Relaxed structures from a DFT study of Ta on Mo's site in free-standing monolayer MoSSe (Janus 2H)

They can include metastable forms and reference structures, such as a clean host or a free molecule. Learned potentials proposed many of the starting structures, and made any amorphous part.

A slab (Mo35S36Se36Ta, charge +2, net moment 1 μB), relaxed in r2SCAN+rVV10:
108
Lattice="19.4219 0 0 -9.7109 16.8198 0 0 0 19" pbc="T T F"
Se 0.001 1.9 7.926
Se 3.233 1.868 7.914
Se 6.476 1.872 7.886
Se 9.712 1.87 7.876
Se 12.947 1.872 7.886
Se 16.19 1.869 7.914
Se -1.625 4.689 7.891
Se 1.626 4.689 7.891
Se 4.86 4.669 7.888
Se 8.093 4.673 7.879
Se 11.33 4.673 7.879
Se 14.564 4.669 7.888
Se -3.239 7.479 7.877
Se 0.001 7.479 7.878
Se 3.24 7.479 7.877
Se 6.478 7.475 7.878
Se 9.712 7.473 7.878
Se 12.946 7.475 7.878
Se -4.853 10.273 7.876
Se -1.619 10.278 7.87
Se 1.62 10.279 7.87
Se 4.854 10.273 7.876
Se 8.093 10.276 7.887
Se 11.33 10.276 7.887
Se -6.47 13.071 7.898
Se -3.232 13.079 7.877
Se 0.001 13.08 7.87
Se 3.233 13.079 7.877
Se 6.471 13.071 7.898
Se 9.712 13.079 7.907
Se -8.061 15.872 7.913
Se -4.836 15.88 7.892
Se -1.614 15.886 7.877
Se 1.616 15.886 7.877
Se 4.838 15.88 7.892
Se 8.063 15.872 7.913
Mo 6.489 0.004 9.578
Mo 9.712 -0.001 9.569
Mo 12.934 0.004 9.578
Mo 4.859 2.801 9.587
Mo 8.1 2.804 9.573
Mo 11.324 2.804 9.573
Mo 14.565 2.801 9.587
Mo -1.631 2.855 9.608
Mo 1.632 2.856 9.608
Mo -3.247 5.62 9.579
Mo 0.001 5.618 9.58
Mo 3.248 5.62 9.579
Mo 6.477 5.612 9.574
Mo 9.712 5.605 9.571
Mo 12.947 5.611 9.574
Mo -4.854 8.408 9.57
Mo -1.618 8.416 9.568
Mo 1.619 8.417 9.568
Mo 4.855 8.408 9.57
Mo 8.095 8.405 9.574
Mo 11.329 8.405 9.574
Mo -6.462 11.197 9.579
Mo -3.233 11.21 9.568
Mo 0.001 11.211 9.562
Mo 3.234 11.21 9.568
Mo 6.464 11.197 9.579
Mo 9.712 11.206 9.586
Mo -4.841 14.006 9.581
Mo -1.61 14.012 9.567
Mo 1.612 14.012 9.568
Mo 4.842 14.006 9.581
Mo 8.082 13.992 9.603
Mo 11.342 13.992 9.603
Mo -6.424 16.806 9.605
Mo 6.427 16.806 9.605
Ta 9.712 16.801 9.654
S 0.001 1.921 11.123
S 3.249 1.877 11.108
S 6.491 1.872 11.1
S 9.712 1.866 11.094
S 12.932 1.872 11.1
S 16.174 1.878 11.108
S -1.63 4.718 11.109
S 1.631 4.718 11.11
S 4.866 4.68 11.099
S 8.095 4.674 11.093
S 11.328 4.674 11.093
S 14.558 4.68 11.098
S -3.236 7.49 11.094
S 0.001 7.492 11.093
S 3.238 7.489 11.094
S 6.476 7.476 11.094
S 9.712 7.469 11.094
S 12.947 7.476 11.094
S -4.843 10.268 11.095
S -1.615 10.281 11.088
S 1.616 10.281 11.088
S 4.844 10.268 11.095
S 8.086 10.266 11.097
S 11.337 10.266 11.097
S -6.451 13.056 11.101
S -3.218 13.072 11.094
S 0.001 13.075 11.088
S 3.219 13.072 11.094
S 6.452 13.056 11.1
S 9.712 13.058 11.113
S -8.034 15.859 11.13
S -4.812 15.87 11.106
S -1.607 15.88 11.093
S 1.608 15.88 11.093
S 4.814 15.87 11.105
S 8.036 15.859 11.13

A slab (Mo35S36Se36Ta, net moment 1 μB), relaxed in r2SCAN+rVV10:
108
Lattice="19.4219 0 0 -9.7109 16.8198 0 0 0 19" pbc="T T F"
Se 0.001 1.9 7.91
Se 3.238 1.869 7.903
Se 6.476 1.87 7.887
Se 9.712 1.87 7.881
Se 12.949 1.87 7.888
Se 16.189 1.866 7.911
Se -1.621 4.689 7.893
Se 1.625 4.684 7.894
Se 4.857 4.672 7.888
Se 8.094 4.672 7.882
Se 11.33 4.672 7.883
Se 14.566 4.671 7.888
Se -3.238 7.479 7.88
Se 0.002 7.481 7.881
Se 3.24 7.479 7.88
Se 6.476 7.474 7.882
Se 9.712 7.474 7.882
Se 12.948 7.474 7.881
Se -4.852 10.275 7.879
Se -1.616 10.279 7.876
Se 1.619 10.278 7.876
Se 4.854 10.275 7.88
Se 8.093 10.277 7.888
Se 11.33 10.277 7.887
Se -6.466 13.071 7.892
Se -3.232 13.079 7.879
Se 0.001 13.08 7.876
Se 3.234 13.078 7.881
Se 6.468 13.071 7.894
Se 9.712 13.08 7.902
Se -8.062 15.868 7.898
Se -4.842 15.883 7.892
Se -1.613 15.884 7.878
Se 1.615 15.884 7.88
Se 4.84 15.88 7.892
Se 8.066 15.869 7.909
Mo 3.273 0 9.594
Mo 12.934 -0.001 9.578
Mo -1.628 2.845 9.6
Mo 1.632 2.831 9.596
Mo 4.861 2.805 9.582
Mo 8.096 2.804 9.574
Mo 11.327 2.803 9.574
Mo 14.565 2.804 9.585
Mo -3.243 5.62 9.578
Mo 0.003 5.623 9.58
Mo 3.244 5.621 9.578
Mo 6.477 5.608 9.574
Mo 9.712 5.606 9.573
Mo 12.947 5.608 9.575
Mo -4.854 8.411 9.571
Mo -1.617 8.416 9.57
Mo 1.62 8.415 9.571
Mo 4.855 8.41 9.572
Mo 8.093 8.407 9.574
Mo 11.33 8.406 9.574
Mo -6.463 11.202 9.576
Mo -3.231 11.21 9.569
Mo 0.001 11.213 9.567
Mo 3.234 11.209 9.571
Mo 6.465 11.2 9.578
Mo 9.712 11.207 9.582
Mo -8.076 13.986 9.593
Mo -4.841 14.008 9.578
Mo -1.612 14.014 9.569
Mo 1.614 14.012 9.57
Mo 4.843 14.006 9.58
Mo 8.076 13.99 9.595
Ta -9.694 16.808 9.637
Mo -3.221 16.817 9.576
Mo 0 16.818 9.571
Mo 6.432 16.808 9.6
S 0.001 1.924 11.119
S 3.252 1.874 11.107
S 6.485 1.868 11.098
S 9.711 1.867 11.096
S 12.939 1.869 11.101
S 16.176 1.873 11.106
S -1.625 4.711 11.106
S 1.629 4.704 11.105
S 4.861 4.68 11.099
S 8.095 4.673 11.097
S 11.328 4.673 11.096
S 14.562 4.68 11.101
S -3.237 7.488 11.097
S 0.002 7.492 11.098
S 3.239 7.487 11.098
S 6.475 7.475 11.096
S 9.712 7.473 11.097
S 12.949 7.476 11.096
S -4.845 10.273 11.097
S -1.614 10.281 11.093
S 1.616 10.28 11.094
S 4.847 10.272 11.098
S 8.089 10.27 11.099
S 11.335 10.27 11.098
S -6.45 13.059 11.102
S -3.223 13.074 11.096
S 0.001 13.078 11.093
S 3.224 13.072 11.098
S 6.453 13.058 11.105
S 9.714 13.066 11.107
S -8.038 15.854 11.124
S -4.823 15.875 11.102
S -1.608 15.879 11.097
S 1.608 15.879 11.097
S 4.819 15.871 11.106
S 8.045 15.858 11.119

A slab (Mo35S36Se36Ta, charge +1), relaxed in r2SCAN+rVV10:
108
Lattice="19.4219 0 0 -9.7109 16.8198 0 0 0 19" pbc="T T F"
Se -0.002 1.902 7.917
Se 3.24 1.871 7.907
Se 6.477 1.871 7.886
Se 9.711 1.872 7.877
Se 12.949 1.872 7.889
Se 16.189 1.866 7.918
Se -1.622 4.691 7.894
Se 1.627 4.681 7.897
Se 4.859 4.673 7.886
Se 8.095 4.673 7.877
Se 11.329 4.672 7.88
Se 14.564 4.671 7.887
Se -3.239 7.479 7.877
Se 0.002 7.481 7.877
Se 3.241 7.48 7.875
Se 6.477 7.474 7.878
Se 9.711 7.475 7.88
Se 12.947 7.475 7.877
Se -4.853 10.275 7.877
Se -1.616 10.28 7.869
Se 1.619 10.279 7.87
Se 4.854 10.274 7.877
Se 8.095 10.277 7.889
Se 11.328 10.276 7.888
Se -6.461 13.07 7.895
Se -3.231 13.081 7.877
Se 0.001 13.082 7.87
Se 3.234 13.08 7.879
Se 6.464 13.068 7.896
Se 9.711 13.085 7.917
Se -8.065 15.867 7.914
Se -4.843 15.888 7.897
Se -1.613 15.886 7.875
Se 1.614 15.886 7.877
Se 4.838 15.882 7.894
Se 8.066 15.87 7.93
Mo 3.267 0.003 9.602
Mo 9.711 0 9.568
Mo 12.93 0.002 9.579
Mo 1.637 2.828 9.603
Mo 4.863 2.808 9.584
Mo 8.096 2.807 9.572
Mo 11.325 2.803 9.573
Mo 14.565 2.806 9.588
Mo -1.631 2.853 9.607
Mo 0.004 5.625 9.58
Mo 3.245 5.624 9.577
Mo 6.479 5.608 9.572
Mo 9.712 5.607 9.57
Mo 12.945 5.611 9.573
Mo 16.175 5.619 9.578
Mo -4.854 8.411 9.569
Mo -1.618 8.418 9.566
Mo 1.621 8.415 9.566
Mo 4.856 8.41 9.569
Mo 8.091 8.406 9.573
Mo 11.332 8.404 9.573
Mo -3.229 11.21 9.566
Mo 0.002 11.214 9.561
Mo 3.232 11.21 9.567
Mo 6.466 11.197 9.58
Mo 9.713 11.21 9.588
Mo 12.955 11.198 9.578
Mo -8.059 13.982 9.606
Mo -4.837 14.011 9.58
Mo -1.613 14.015 9.566
Mo 1.613 14.013 9.567
Mo 4.843 14.009 9.582
Mo 8.059 13.982 9.61
Mo -3.217 16.818 9.577
Mo 6.425 16.805 9.61
Ta 0.019 0.009 9.656
S -0.001 1.933 11.13
S 3.259 1.881 11.113
S 6.488 1.87 11.097
S 9.71 1.869 11.094
S 12.934 1.872 11.1
S 16.172 1.878 11.11
S -1.626 4.719 11.106
S 1.632 4.708 11.103
S 4.864 4.684 11.097
S 8.096 4.674 11.095
S 11.327 4.674 11.094
S 14.557 4.685 11.1
S -3.237 7.49 11.094
S 0.001 7.497 11.094
S 3.239 7.49 11.096
S 6.474 7.474 11.094
S 9.711 7.472 11.094
S 12.95 7.476 11.095
S -4.843 10.271 11.094
S -1.613 10.282 11.088
S 1.615 10.281 11.088
S 4.843 10.27 11.095
S 8.088 10.265 11.1
S 11.336 10.264 11.1
S 6.441 13.05 11.109
S -6.438 13.053 11.105
S -3.218 13.073 11.094
S 0 13.078 11.088
S 3.219 13.072 11.095
S 9.713 13.065 11.11
S -8.036 15.852 11.131
S -4.819 15.879 11.102
S -1.605 15.88 11.095
S 1.605 15.879 11.095
S 4.81 15.872 11.11
S 8.046 15.859 11.124

A slab (Mo35S36Se36Ta, charge +1, net moment 2 μB), relaxed in r2SCAN+rVV10:
108
Lattice="19.4219 0 0 -9.7109 16.8198 0 0 0 19" pbc="T T F"
Se -0.004 1.902 7.904
Se 3.242 1.871 7.897
Se 6.477 1.87 7.883
Se 9.71 1.871 7.877
Se 12.948 1.872 7.887
Se 16.186 1.866 7.911
Se -1.622 4.691 7.887
Se 1.626 4.679 7.892
Se 4.858 4.674 7.883
Se 8.095 4.673 7.877
Se 11.328 4.672 7.88
Se 14.563 4.673 7.884
Se -3.239 7.479 7.877
Se 0.001 7.481 7.876
Se 3.241 7.48 7.874
Se 6.476 7.473 7.877
Se 9.71 7.475 7.88
Se 12.947 7.475 7.876
Se -4.853 10.275 7.877
Se -1.616 10.28 7.87
Se 1.619 10.278 7.871
Se 4.854 10.274 7.877
Se 8.095 10.276 7.887
Se 11.328 10.275 7.884
Se -6.459 13.068 7.886
Se -3.231 13.08 7.876
Se 0 13.083 7.871
Se 3.234 13.08 7.88
Se 6.462 13.067 7.887
Se 9.709 13.084 7.911
Se -8.066 15.865 7.904
Se -4.845 15.888 7.892
Se -1.613 15.886 7.874
Se 1.614 15.886 7.877
Se 4.837 15.882 7.887
Se 8.067 15.87 7.923
Ta 0.023 0.013 9.646
Mo 3.261 0.008 9.593
Mo 9.711 0 9.569
Mo 12.933 0.001 9.577
Mo 1.637 2.82 9.593
Mo 4.863 2.808 9.579
Mo 8.095 2.807 9.571
Mo 11.324 2.803 9.572
Mo 14.565 2.808 9.584
Mo -1.63 2.853 9.598
Mo 0.003 5.622 9.576
Mo 3.244 5.622 9.574
Mo 6.478 5.606 9.571
Mo 9.712 5.607 9.57
Mo 12.945 5.611 9.572
Mo 16.176 5.616 9.575
Mo -4.855 8.41 9.568
Mo -1.618 8.417 9.566
Mo 1.62 8.413 9.566
Mo 4.856 8.41 9.569
Mo 8.089 8.405 9.572
Mo 11.332 8.405 9.572
Mo -3.23 11.209 9.566
Mo 0.002 11.214 9.563
Mo 3.232 11.209 9.568
Mo 6.468 11.2 9.577
Mo 9.714 11.209 9.584
Mo 12.952 11.201 9.575
Mo -8.054 13.98 9.598
Mo -4.841 14.011 9.576
Mo -1.614 14.016 9.566
Mo 1.613 14.014 9.568
Mo 4.847 14.012 9.578
Mo 8.053 13.978 9.603
Mo -3.22 16.817 9.574
Mo 6.422 16.806 9.603
S -0.005 1.933 11.13
S 3.258 1.88 11.111
S 6.485 1.868 11.097
S 9.708 1.87 11.095
S 12.937 1.872 11.1
S 16.174 1.874 11.106
S -1.624 4.715 11.106
S 1.63 4.699 11.101
S 4.861 4.682 11.097
S 8.096 4.674 11.096
S 11.327 4.672 11.095
S 14.558 4.684 11.101
S -3.237 7.486 11.093
S 0.001 7.493 11.095
S 3.239 7.487 11.096
S 6.473 7.472 11.095
S 9.71 7.473 11.095
S 12.95 7.476 11.096
S -4.846 10.273 11.093
S -1.613 10.282 11.091
S 1.615 10.279 11.091
S 4.845 10.271 11.096
S 8.09 10.267 11.1
S 11.335 10.265 11.101
S -6.439 13.056 11.107
S -3.222 13.074 11.094
S -0.001 13.079 11.091
S 3.224 13.074 11.095
S 6.442 13.051 11.113
S 9.711 13.069 11.106
S -8.039 15.849 11.13
S -4.826 15.882 11.101
S -1.607 15.881 11.096
S 1.606 15.88 11.096
S 4.813 15.873 11.112
S 8.051 15.861 11.122

A slab (Mo35S36Se36Ta, charge +1, net moment 2 μB), relaxed in HSE06:
108
Lattice="19.289 0 0 -9.6445 16.7047 0 0 0 19" pbc="T T F"
Se -0.005 1.897 7.909
Se 3.221 1.859 7.897
Se 6.434 1.858 7.884
Se 9.643 1.859 7.878
Se 12.857 1.86 7.89
Se 16.075 1.853 7.925
Se 1.617 4.646 7.892
Se 4.826 4.642 7.884
Se 8.039 4.641 7.878
Se 11.25 4.64 7.881
Se 14.462 4.64 7.886
Se -1.612 4.666 7.881
Se -3.218 7.428 7.877
Se 0.004 7.429 7.876
Se 3.219 7.427 7.875
Se 6.432 7.422 7.879
Se 9.644 7.423 7.882
Se 12.857 7.423 7.877
Se -4.82 10.204 7.877
Se -1.605 10.21 7.87
Se 1.609 10.208 7.872
Se 4.822 10.202 7.88
Se 8.04 10.205 7.89
Se 11.249 10.204 7.886
Se -6.41 12.975 7.881
Se -3.209 12.993 7.877
Se 0.001 12.993 7.872
Se 3.211 12.99 7.882
Se 6.415 12.975 7.887
Se 9.643 12.994 7.926
Se -8.004 15.752 7.909
Se -4.812 15.782 7.892
Se -1.603 15.779 7.875
Se 1.602 15.779 7.88
Se 4.8 15.772 7.887
Se 8.005 15.758 7.945
Mo 3.243 0.013 9.587
Mo 6.446 -0.002 9.567
Mo 9.643 0.002 9.562
Mo 12.846 0 9.572
Mo 1.633 2.801 9.587
Mo 4.83 2.789 9.572
Mo 8.04 2.788 9.564
Mo 11.246 2.784 9.567
Mo 14.459 2.792 9.581
Mo -1.619 2.858 9.597
Mo 0.001 5.581 9.568
Mo 3.222 5.583 9.567
Mo 6.434 5.569 9.564
Mo 9.644 5.568 9.564
Mo 12.857 5.572 9.566
Mo 16.066 5.578 9.567
Mo 4.823 8.35 9.562
Mo 8.034 8.348 9.567
Mo 11.254 8.348 9.566
Mo -1.606 8.359 9.557
Mo 1.611 8.356 9.558
Mo 14.465 8.351 9.561
Mo -3.208 11.134 9.557
Mo 0.001 11.137 9.555
Mo 3.211 11.131 9.561
Mo 6.423 11.125 9.572
Mo 9.647 11.126 9.581
Mo 12.864 11.125 9.567
Mo -7.978 13.873 9.597
Mo -4.81 13.915 9.568
Mo -1.602 13.921 9.558
Mo 1.601 13.92 9.561
Mo 4.814 13.916 9.574
Mo 7.981 13.868 9.608
Mo 6.357 16.682 9.608
Ta 0.04 0.022 9.657
S -0.006 1.938 11.13
S 3.239 1.87 11.102
S 6.442 1.857 11.083
S 9.641 1.857 11.082
S 12.844 1.861 11.09
S 16.063 1.867 11.094
S 8.04 4.642 11.082
S 11.248 4.642 11.081
S -1.614 4.696 11.101
S 1.621 4.668 11.09
S 4.829 4.65 11.083
S 14.457 4.655 11.09
S -3.215 7.437 11.078
S 0.002 7.44 11.078
S 3.216 7.434 11.082
S 6.429 7.421 11.082
S 9.644 7.42 11.082
S 12.861 7.425 11.082
S -4.812 10.202 11.078
S -1.603 10.211 11.075
S 1.604 10.209 11.076
S 4.812 10.198 11.082
S 8.033 10.193 11.09
S 11.26 10.193 11.09
S -6.385 12.959 11.101
S -3.2 12.986 11.078
S -0.001 12.989 11.076
S 3.2 12.983 11.081
S 6.388 12.955 11.111
S 9.648 12.978 11.094
S -7.969 15.731 11.13
S 7.988 15.748 11.121
S -4.791 15.774 11.09
S -1.597 15.773 11.082
S 1.593 15.773 11.082
S 4.769 15.759 11.111

A slab (Mo35S36Se36Ta, charge +1), relaxed in HSE06:
108
Lattice="19.289 0 0 -9.6445 16.7047 0 0 0 19" pbc="T T F"
Se -0.005 1.897 7.911
Se 3.221 1.859 7.898
Se 6.434 1.859 7.883
Se 9.644 1.859 7.878
Se 12.858 1.859 7.89
Se 16.076 1.855 7.927
Se 1.618 4.647 7.892
Se 4.827 4.642 7.883
Se 8.039 4.641 7.878
Se 11.25 4.64 7.882
Se 14.462 4.64 7.887
Se -1.612 4.666 7.883
Se -3.218 7.429 7.877
Se 0.004 7.429 7.877
Se 3.219 7.427 7.875
Se 6.432 7.422 7.879
Se 9.644 7.423 7.882
Se 12.857 7.423 7.877
Se -4.82 10.203 7.877
Se -1.605 10.21 7.87
Se 1.609 10.209 7.872
Se 4.822 10.202 7.88
Se 8.039 10.205 7.89
Se 11.249 10.204 7.887
Se -6.41 12.975 7.883
Se -3.209 12.994 7.877
Se 0.001 12.994 7.872
Se 3.211 12.99 7.882
Se 6.414 12.976 7.889
Se 9.644 12.994 7.927
Se -8.005 15.752 7.911
Se -4.811 15.782 7.892
Se -1.603 15.779 7.875
Se 1.602 15.779 7.88
Se 4.8 15.772 7.89
Se 8.007 15.759 7.948
Mo 3.245 0.012 9.588
Mo 6.447 -0.001 9.567
Mo 9.643 0.002 9.562
Mo 12.845 0.001 9.574
Mo 1.633 2.804 9.588
Mo 4.831 2.789 9.572
Mo 8.041 2.788 9.564
Mo 11.247 2.784 9.567
Mo 14.459 2.791 9.583
Mo -1.621 2.859 9.6
Mo -3.223 5.58 9.568
Mo 0.003 5.582 9.569
Mo 3.222 5.583 9.567
Mo 6.435 5.569 9.564
Mo 9.644 5.568 9.564
Mo 12.857 5.573 9.566
Mo 4.823 8.35 9.562
Mo 8.035 8.348 9.567
Mo 11.255 8.347 9.566
Mo -1.606 8.359 9.558
Mo 1.611 8.357 9.558
Mo 14.465 8.351 9.561
Mo -6.424 11.124 9.568
Mo -3.208 11.134 9.558
Mo 0.001 11.137 9.555
Mo 3.211 11.132 9.561
Mo 6.424 11.123 9.573
Mo 9.646 11.126 9.582
Mo -7.979 13.871 9.6
Mo -4.81 13.917 9.569
Mo -1.601 13.922 9.559
Mo 1.601 13.919 9.562
Mo 4.812 13.914 9.576
Mo 7.981 13.869 9.611
Mo 6.357 16.683 9.611
Ta 0.042 0.023 9.66
S -0.003 1.939 11.13
S 3.24 1.87 11.101
S 6.443 1.858 11.083
S 9.641 1.857 11.082
S 12.843 1.86 11.091
S 16.064 1.869 11.096
S 4.83 4.65 11.083
S 8.04 4.641 11.082
S 11.248 4.642 11.081
S -1.614 4.698 11.101
S 1.622 4.67 11.09
S 14.457 4.655 11.09
S -3.215 7.438 11.079
S 0.003 7.441 11.078
S 3.217 7.434 11.082
S 6.429 7.421 11.082
S 9.645 7.419 11.081
S 12.861 7.425 11.083
S -4.811 10.201 11.078
S -1.603 10.211 11.075
S 1.604 10.209 11.076
S 4.811 10.197 11.083
S 8.032 10.192 11.091
S 11.26 10.193 11.09
S -6.383 12.958 11.101
S -3.199 12.987 11.078
S -0.001 12.989 11.076
S 3.197 12.982 11.082
S 6.387 12.954 11.111
S 9.651 12.977 11.095
S -7.968 15.733 11.13
S 7.99 15.749 11.119
S -4.789 15.775 11.091
S -1.598 15.773 11.082
S 1.592 15.773 11.083
S 4.768 15.759 11.111

A slab (Mo35S36Se36Ta, net moment 1 μB), relaxed in HSE06:
108
Lattice="19.289 0 0 -9.6445 16.7047 0 0 0 19" pbc="T T F"
Se -0.002 1.893 7.911
Se 3.22 1.859 7.896
Se 6.433 1.858 7.888
Se 9.645 1.857 7.887
Se 12.859 1.858 7.893
Se 16.08 1.853 7.925
Se 1.616 4.648 7.896
Se 4.824 4.643 7.891
Se 8.038 4.641 7.887
Se 11.252 4.64 7.89
Se 14.465 4.639 7.893
Se -1.609 4.666 7.887
Se -3.217 7.43 7.887
Se 0.004 7.43 7.888
Se 3.217 7.428 7.886
Se 6.43 7.424 7.888
Se 9.644 7.423 7.887
Se 12.858 7.423 7.887
Se -4.819 10.206 7.883
Se -1.606 10.209 7.883
Se 1.608 10.208 7.884
Se 4.82 10.204 7.886
Se 8.036 10.205 7.89
Se 11.252 10.204 7.888
Se -6.425 12.983 7.889
Se -3.212 12.991 7.883
Se 0 12.99 7.882
Se 3.212 12.986 7.887
Se 6.427 12.981 7.895
Se 9.645 12.986 7.895
Se -8.003 15.757 7.87
Se -4.811 15.777 7.889
Se -1.604 15.775 7.883
Se 1.602 15.775 7.887
Se 4.798 15.765 7.886
Se 8.004 15.76 7.911
Mo 3.243 0.008 9.576
Mo 9.642 -0.001 9.569
Mo 12.848 -0.001 9.574
Mo 1.63 2.804 9.584
Mo 4.83 2.787 9.574
Mo 8.04 2.785 9.57
Mo 11.25 2.783 9.572
Mo 14.461 2.787 9.583
Mo -1.612 2.855 9.597
Mo -3.22 5.578 9.575
Mo 0.002 5.581 9.575
Mo 3.219 5.581 9.575
Mo 6.432 5.57 9.571
Mo 9.644 5.568 9.571
Mo 12.859 5.57 9.573
Mo 8.037 8.349 9.571
Mo 11.252 8.349 9.57
Mo -4.823 8.354 9.569
Mo -1.606 8.358 9.569
Mo 1.61 8.357 9.57
Mo 4.822 8.353 9.571
Mo -6.422 11.127 9.569
Mo -3.211 11.134 9.566
Mo 0 11.136 9.567
Mo 3.213 11.132 9.57
Mo 6.421 11.126 9.574
Mo 9.646 11.129 9.573
Mo -4.814 13.916 9.569
Mo -1.604 13.919 9.566
Mo 1.603 13.916 9.568
Mo 4.813 13.912 9.574
Mo 8.031 13.891 9.583
Mo 11.259 13.892 9.576
Ta -9.596 16.677 9.623
Mo -3.203 16.702 9.569
Mo 6.366 16.673 9.597
S -0.002 1.908 11.111
S 3.233 1.86 11.094
S 6.438 1.855 11.086
S 9.642 1.855 11.087
S 12.849 1.856 11.093
S 16.072 1.857 11.088
S 4.827 4.646 11.088
S 8.038 4.641 11.087
S 11.25 4.641 11.087
S 14.461 4.648 11.093
S -1.611 4.689 11.105
S 1.619 4.661 11.096
S -3.216 7.436 11.087
S 0.003 7.437 11.088
S 3.217 7.433 11.09
S 6.43 7.424 11.087
S 9.645 7.423 11.087
S 12.859 7.426 11.087
S -4.816 10.206 11.086
S -1.606 10.211 11.084
S 1.605 10.21 11.086
S 4.816 10.203 11.09
S 8.035 10.201 11.087
S 11.257 10.202 11.086
S -6.415 12.976 11.087
S -3.209 12.989 11.083
S -0.001 12.99 11.084
S 3.205 12.984 11.088
S 6.417 12.972 11.095
S 9.65 12.974 11.093
S -7.973 15.739 11.13
S -4.801 15.772 11.087
S -1.602 15.772 11.085
S 1.597 15.772 11.086
S 4.778 15.756 11.105
S 7.99 15.752 11.111

A slab (Mo35S36Se36Ta, charge +2, net moment 1 μB), relaxed in HSE06:
108
Lattice="19.289 0 0 -9.6445 16.7047 0 0 0 19" pbc="T T F"
Se -0.005 1.894 7.921
Se 3.212 1.855 7.897
Se 6.433 1.861 7.884
Se 9.649 1.858 7.873
Se 12.859 1.859 7.891
Se 16.075 1.853 7.931
Se 1.616 4.65 7.889
Se 4.828 4.639 7.883
Se 8.039 4.641 7.878
Se 11.252 4.642 7.878
Se 14.464 4.638 7.884
Se -1.616 4.662 7.88
Se -3.218 7.429 7.874
Se 0.005 7.427 7.874
Se 3.218 7.426 7.872
Se 6.434 7.426 7.871
Se 9.647 7.422 7.878
Se 12.856 7.422 7.875
Se -4.819 10.203 7.874
Se -1.607 10.208 7.865
Se 1.61 10.211 7.865
Se 4.825 10.202 7.877
Se 8.04 10.206 7.889
Se 11.25 10.207 7.883
Se -6.414 12.974 7.88
Se -3.209 12.995 7.874
Se 0.004 12.993 7.866
Se 3.212 12.991 7.882
Se 6.416 12.979 7.887
Se 9.643 12.995 7.931
Se -8.006 15.754 7.92
Se -4.809 15.779 7.889
Se -1.604 15.778 7.874
Se 1.604 15.782 7.878
Se 4.804 15.772 7.888
Se 8.004 15.757 7.95
Mo 3.258 0.009 9.591
Mo 6.443 0.004 9.567
Mo 9.64 0.002 9.561
Mo 1.636 2.817 9.591
Mo 4.818 2.781 9.573
Mo 8.051 2.781 9.563
Mo 11.244 2.788 9.566
Mo 14.456 2.792 9.584
Mo -1.617 2.861 9.604
Mo -3.223 5.582 9.567
Mo -0.004 5.577 9.567
Mo 3.226 5.578 9.566
Mo 6.433 5.581 9.562
Mo 9.644 5.567 9.562
Mo 12.861 5.57 9.565
Mo 4.823 8.346 9.559
Mo 8.038 8.344 9.564
Mo 14.463 8.35 9.558
Mo -1.603 8.357 9.555
Mo 1.611 8.364 9.555
Mo 11.255 8.353 9.564
Mo -6.422 11.122 9.567
Mo -3.208 11.137 9.555
Mo -0.001 11.135 9.55
Mo 3.213 11.128 9.559
Mo 6.423 11.129 9.572
Mo 9.647 11.122 9.583
Mo -7.975 13.874 9.603
Mo -4.815 13.912 9.567
Mo -1.595 13.918 9.556
Mo 1.599 13.923 9.56
Mo 4.814 13.915 9.576
Mo 7.98 13.865 9.614
Mo 3.206 16.702 9.574
Mo 6.353 16.682 9.615
Ta 0.027 0.015 9.671
S 0 1.939 11.135
S 3.234 1.867 11.107
S 6.443 1.862 11.082
S 9.646 1.855 11.085
S 12.84 1.86 11.091
S 16.062 1.869 11.1
S 4.834 4.649 11.082
S 8.037 4.641 11.078
S 11.249 4.646 11.082
S -1.618 4.698 11.105
S 1.62 4.678 11.094
S 14.459 4.656 11.093
S -3.215 7.441 11.078
S 0.005 7.441 11.076
S 3.214 7.434 11.079
S 6.43 7.426 11.083
S 9.648 7.419 11.081
S 12.86 7.424 11.082
S -4.808 10.199 11.077
S -1.604 10.21 11.072
S 1.604 10.212 11.075
S 4.813 10.195 11.081
S 8.032 10.189 11.09
S 11.262 10.194 11.092
S -6.384 12.954 11.105
S -3.198 12.988 11.077
S 0.002 12.986 11.075
S 3.196 12.981 11.08
S 6.386 12.954 11.116
S 9.649 12.974 11.098
S -7.964 15.734 11.134
S 7.984 15.745 11.133
S -4.784 15.768 11.094
S -1.6 15.771 11.08
S 1.592 15.775 11.083
S 4.768 15.756 11.117
